Relaxed structures: P4/nmm NdOCl(001) on I4/mmm BaO2(110)

7 cells of NdOCl(001) on 6 of BaO2(110), with [120] along [1-11]; the film is strained by +0.9% and −4.5% in the plane and +2.4% along its normal. The learned potential PET-MAD placed the film on the substrate, for up to three pairs of terminations. DFT then relaxed up to 6 Å on each side of the interface, with the rest of the substrate held and the rest of the film rigid, and the same atoms of each slab alone.

The interface (42 Ba, 42 Cl, 42 Nd and 126 O atoms), relaxed in r2SCAN+rVV10:
252
Lattice="-8.6688 0 0 -1.2749 -12.6382 0 0 0 51.84" pbc="T T F"
O -7.701 -10.991 6.58
O -3.366 -10.991 6.58
O -8.866 -10.077 6.582
O -4.532 -10.077 6.582
Ba -6.628 -8.429 6.573
Ba -2.294 -8.429 6.573
O -8.721 -6.778 6.58
O -4.386 -6.778 6.58
O -5.551 -5.864 6.582
O -1.217 -5.864 6.582
Ba -7.648 -4.216 6.573
Ba -3.314 -4.216 6.573
O -5.406 -2.565 6.58
O -1.072 -2.565 6.58
O -6.571 -1.651 6.582
O -2.237 -1.651 6.582
Ba -8.668 -0.003 6.573
Ba -4.334 -0.003 6.573
O -6.193 -12.18 9.189
O -1.858 -12.18 9.189
Ba -8.287 -10.536 9.217
Ba -3.953 -10.536 9.217
O -6.045 -8.884 9.184
O -1.711 -8.884 9.184
O -7.213 -7.967 9.189
O -2.878 -7.967 9.189
Ba -4.972 -6.323 9.217
Ba -0.638 -6.323 9.217
O -7.065 -4.671 9.184
O -2.731 -4.671 9.184
O -8.232 -3.755 9.189
O -3.898 -3.755 9.189
Ba -5.992 -2.11 9.217
Ba -1.658 -2.11 9.217
O -8.085 -0.458 9.184
O -3.75 -0.458 9.184
O -7.701 -10.992 11.9
O -3.367 -10.992 11.9
O -8.872 -10.071 11.9
O -4.537 -10.071 11.9
Ba -6.629 -8.425 11.9
Ba -2.295 -8.425 11.9
O -8.721 -6.78 11.9
O -4.386 -6.78 11.9
O -5.557 -5.859 11.9
O -1.223 -5.859 11.9
Ba -7.649 -4.213 11.9
Ba -3.315 -4.213 11.9
O -5.406 -2.567 11.9
O -1.072 -2.567 11.9
O -6.577 -1.646 11.9
O -2.243 -1.646 11.9
Ba -4.334 0 11.9
Ba 0 0 11.9
O -6.195 -12.178 14.581
O -1.86 -12.178 14.581
Ba -8.287 -10.532 14.581
Ba -3.952 -10.532 14.581
O -6.044 -8.886 14.581
O -1.709 -8.886 14.581
O -7.215 -7.965 14.581
O -2.88 -7.965 14.581
Ba -4.972 -6.319 14.581
Ba -0.637 -6.319 14.581
O -7.064 -4.673 14.581
O -2.729 -4.673 14.581
O -8.235 -3.752 14.581
O -3.9 -3.752 14.581
Ba -5.992 -2.106 14.581
Ba -1.657 -2.106 14.581
O -8.083 -0.461 14.581
O -3.749 -0.461 14.581
O -7.701 -10.992 17.261
O -3.367 -10.992 17.261
O -8.872 -10.071 17.261
O -4.537 -10.071 17.261
Ba -6.629 -8.425 17.261
Ba -2.295 -8.425 17.261
O -8.721 -6.78 17.261
O -4.386 -6.78 17.261
O -5.557 -5.859 17.261
O -1.223 -5.859 17.261
Ba -7.649 -4.213 17.261
Ba -3.315 -4.213 17.261
O -5.406 -2.567 17.261
O -1.072 -2.567 17.261
O -6.577 -1.646 17.261
O -2.243 -1.646 17.261
Ba -4.334 0 17.261
Ba 0 0 17.261
Ba -0.646 -6.31 19.95
O -7.059 -4.665 19.943
O -8.227 -3.757 19.94
O -6.195 -12.183 19.962
O -1.841 -12.178 19.962
Ba -8.285 -10.528 19.963
Ba -3.953 -10.533 19.952
O -6.054 -8.881 19.952
O -1.709 -8.881 19.967
O -7.216 -7.966 19.956
O -2.869 -7.963 19.969
Ba -4.976 -6.319 19.962
O -2.736 -4.668 19.982
O -3.902 -3.759 19.991
Ba -5.984 -2.11 19.957
Ba -1.65 -2.108 19.953
O -8.075 -0.458 19.96
O -3.761 -0.465 19.957
O -8.719 -6.76 22.516
O -2.233 -1.633 22.515
Ba -1.287 -12.621 22.588
O -7.7 -10.99 22.603
O -3.379 -11.012 22.552
O -8.857 -10.066 22.65
O -4.516 -10.067 22.562
Ba -6.609 -8.44 22.587
Ba -2.266 -8.431 22.588
O -4.385 -6.788 22.55
Ba -7.647 -4.216 22.568
Ba -3.312 -4.21 22.625
O -1.074 -2.545 22.621
O -6.575 -1.669 22.553
Ba -4.348 -0.006 22.586
O -5.56 -5.894 22.661
O -1.207 -5.857 22.712
O -5.409 -2.559 22.754
Cl -5.938 -0.321 25.75
Cl -2.093 -11.227 25.753
Cl -5.65 -9.329 25.762
Cl -9.194 -7.628 25.751
Cl -4.003 -5.729 25.766
Cl -7.576 -3.96 25.807
Cl -2.453 -2.164 25.768
Nd -4.668 -12.09 27.204
Nd -8.208 -10.278 27.172
Nd -3.067 -8.466 27.208
Nd -6.601 -6.666 27.185
Nd -1.476 -4.864 27.184
Nd -4.989 -3.051 27.176
Nd -8.537 -1.254 27.198
O -9.006 -12.084 28.406
O -6.439 -11.177 28.4
O -3.87 -10.278 28.408
O -1.302 -9.38 28.406
O -7.405 -8.473 28.404
O -4.838 -7.565 28.406
O -2.268 -6.667 28.417
O -8.37 -5.769 28.396
O -5.8 -4.86 28.402
O -3.234 -3.958 28.411
O -0.667 -3.059 28.411
O -6.764 -2.151 28.397
O -4.198 -1.25 28.416
O -1.629 -0.351 28.414
Nd -2.1 -11.181 29.628
Nd -5.642 -9.375 29.623
Nd -9.166 -7.571 29.623
Nd -4.037 -5.759 29.627
Nd -7.565 -3.961 29.616
Nd -2.433 -2.158 29.631
Nd -5.966 -0.346 29.623
Cl -4.672 -12.084 30.981
Cl -8.205 -10.278 30.981
Cl -3.069 -8.473 30.981
Cl -6.602 -6.667 30.981
Cl -1.466 -4.862 30.981
Cl -4.999 -3.056 30.981
Cl -8.533 -1.251 30.981
Cl -2.104 -11.179 32.745
Cl -5.637 -9.374 32.745
Cl -9.17 -7.568 32.745
Cl -4.035 -5.763 32.745
Cl -7.568 -3.958 32.745
Cl -2.432 -2.152 32.745
Cl -5.965 -0.347 32.745
Nd -4.674 -12.082 34.103
Nd -8.207 -10.277 34.103
Nd -3.071 -8.471 34.103
Nd -6.604 -6.666 34.103
Nd -1.468 -4.86 34.103
Nd -5.001 -3.055 34.103
Nd -8.534 -1.249 34.103
O -9.008 -12.082 35.329
O -6.44 -11.179 35.326
O -3.872 -10.277 35.329
O -1.305 -9.374 35.326
O -7.405 -8.471 35.329
O -4.838 -7.569 35.326
O -2.269 -6.666 35.329
O -8.371 -5.763 35.326
O -5.803 -4.86 35.329
O -3.235 -3.958 35.326
O -0.667 -3.055 35.329
O -6.768 -2.152 35.326
O -4.2 -1.25 35.329
O -1.633 -0.347 35.326
Nd -2.106 -11.179 36.551
Nd -5.639 -9.373 36.551
Nd -9.172 -7.568 36.551
Nd -4.036 -5.763 36.551
Nd -7.569 -3.957 36.551
Nd -2.434 -2.152 36.551
Nd -5.967 -0.346 36.551
Cl -4.672 -12.084 37.911
Cl -8.205 -10.278 37.911
Cl -3.069 -8.473 37.911
Cl -6.602 -6.667 37.911
Cl -1.466 -4.862 37.911
Cl -4.999 -3.056 37.911
Cl -8.533 -1.251 37.911
Cl -2.104 -11.179 39.675
Cl -5.637 -9.374 39.675
Cl -9.17 -7.568 39.675
Cl -4.035 -5.763 39.675
Cl -7.568 -3.958 39.675
Cl -2.432 -2.152 39.675
Cl -5.965 -0.347 39.675
Nd -4.673 -12.08 41.093
Nd -8.206 -10.275 41.093
Nd -3.071 -8.469 41.093
Nd -6.604 -6.664 41.093
Nd -1.468 -4.858 41.093
Nd -5.001 -3.053 41.093
Nd -8.534 -1.247 41.093
O -9.005 -12.079 42.365
O -6.436 -11.177 42.363
O -3.869 -10.273 42.365
O -1.3 -9.372 42.363
O -7.402 -8.468 42.365
O -4.833 -7.566 42.363
O -2.267 -6.662 42.365
O -8.366 -5.761 42.363
O -5.8 -4.857 42.365
O -3.231 -3.955 42.363
O -0.664 -3.051 42.365
O -6.764 -2.15 42.363
O -4.197 -1.246 42.365
O -1.628 -0.345 42.363
Nd -2.105 -11.176 43.638
Nd -5.638 -9.37 43.638
Nd -9.171 -7.565 43.638
Nd -4.036 -5.759 43.638
Nd -7.569 -3.954 43.638
Nd -2.433 -2.148 43.638
Nd -5.966 -0.343 43.638
Cl -4.67 -12.079 45.108
Cl -8.203 -10.273 45.108
Cl -3.068 -8.468 45.108
Cl -6.601 -6.662 45.108
Cl -1.465 -4.857 45.108
Cl -4.998 -3.051 45.108
Cl -8.531 -1.246 45.108

The strained slab of P4/nmm NdOCl(001) alone (42 Cl, 42 Nd and 42 O atoms), relaxed in r2SCAN+rVV10:
126
Lattice="-8.6688 0 0 -1.2749 -12.6382 0 0 0 33.6" pbc="T T F"
Cl -2.102 -11.182 7.21
Cl -5.636 -9.377 7.21
Cl -9.168 -7.571 7.21
Cl -4.033 -5.766 7.21
Cl -7.566 -3.961 7.21
Cl -2.43 -2.155 7.21
Cl -5.963 -0.35 7.21
Nd -4.671 -12.085 8.653
Nd -8.204 -10.28 8.653
Nd -3.068 -8.474 8.653
Nd -6.601 -6.669 8.653
Nd -1.466 -4.864 8.653
Nd -4.999 -3.058 8.653
Nd -8.532 -1.253 8.653
O -9.005 -12.085 9.873
O -6.437 -11.183 9.869
O -3.869 -10.28 9.873
O -1.301 -9.377 9.869
O -7.402 -8.475 9.873
O -4.834 -7.572 9.869
O -2.266 -6.669 9.873
O -8.368 -5.766 9.869
O -5.799 -4.864 9.873
O -3.232 -3.961 9.869
O -0.664 -3.058 9.873
O -6.765 -2.156 9.869
O -4.197 -1.253 9.873
O -1.629 -0.35 9.869
Nd -2.103 -11.183 11.09
Nd -5.636 -9.378 11.09
Nd -9.169 -7.572 11.09
Nd -4.033 -5.767 11.09
Nd -7.566 -3.961 11.09
Nd -2.43 -2.156 11.09
Nd -5.963 -0.35 11.09
Cl -4.67 -12.087 12.452
Cl -8.203 -10.282 12.452
Cl -3.067 -8.476 12.452
Cl -6.6 -6.671 12.452
Cl -1.465 -4.865 12.452
Cl -4.998 -3.06 12.452
Cl -8.531 -1.254 12.452
Cl -2.103 -11.183 14.216
Cl -5.636 -9.377 14.216
Cl -9.169 -7.572 14.216
Cl -4.033 -5.766 14.216
Cl -7.566 -3.961 14.216
Cl -2.43 -2.155 14.216
Cl -5.963 -0.35 14.216
Nd -4.672 -12.085 15.574
Nd -8.205 -10.28 15.574
Nd -3.069 -8.475 15.574
Nd -6.602 -6.669 15.574
Nd -1.467 -4.864 15.574
Nd -5 -3.058 15.574
Nd -8.533 -1.253 15.574
O -9.006 -12.086 16.8
O -6.439 -11.183 16.797
O -3.87 -10.28 16.8
O -1.303 -9.377 16.797
O -7.404 -8.475 16.8
O -4.836 -7.572 16.797
O -2.268 -6.669 16.8
O -8.369 -5.766 16.797
O -5.801 -4.864 16.8
O -3.234 -3.961 16.797
O -0.665 -3.058 16.8
O -6.767 -2.155 16.797
O -4.198 -1.253 16.8
O -1.631 -0.35 16.797
Nd -2.104 -11.182 18.022
Nd -5.638 -9.377 18.022
Nd -9.171 -7.571 18.022
Nd -4.035 -5.766 18.022
Nd -7.568 -3.961 18.022
Nd -2.432 -2.155 18.022
Nd -5.965 -0.35 18.022
Cl -4.67 -12.087 19.382
Cl -8.203 -10.282 19.382
Cl -3.067 -8.476 19.382
Cl -6.6 -6.671 19.382
Cl -1.465 -4.865 19.382
Cl -4.998 -3.06 19.382
Cl -8.531 -1.254 19.382
Cl -2.103 -11.183 21.146
Cl -5.636 -9.377 21.146
Cl -9.169 -7.572 21.146
Cl -4.033 -5.766 21.146
Cl -7.566 -3.961 21.146
Cl -2.43 -2.155 21.146
Cl -5.963 -0.35 21.146
Nd -4.672 -12.084 22.564
Nd -8.205 -10.278 22.564
Nd -3.069 -8.473 22.564
Nd -6.602 -6.667 22.564
Nd -1.466 -4.862 22.564
Nd -4.999 -3.056 22.564
Nd -8.532 -1.251 22.564
O -9.003 -12.082 23.836
O -6.434 -11.181 23.834
O -3.868 -10.277 23.836
O -1.299 -9.375 23.834
O -7.401 -8.471 23.836
O -4.832 -7.57 23.834
O -2.265 -6.666 23.836
O -8.365 -5.764 23.834
O -5.798 -4.86 23.836
O -3.229 -3.959 23.834
O -0.662 -3.055 23.836
O -6.762 -2.153 23.834
O -4.195 -1.249 23.836
O -1.626 -0.348 23.834
Nd -2.104 -11.179 25.109
Nd -5.637 -9.374 25.109
Nd -9.17 -7.568 25.109
Nd -4.034 -5.763 25.109
Nd -7.567 -3.957 25.109
Nd -2.431 -2.152 25.109
Nd -5.964 -0.346 25.109
Cl -4.669 -12.082 26.579
Cl -8.202 -10.277 26.579
Cl -3.066 -8.471 26.579
Cl -6.599 -6.666 26.579
Cl -1.463 -4.86 26.579
Cl -4.997 -3.055 26.579
Cl -8.53 -1.249 26.579
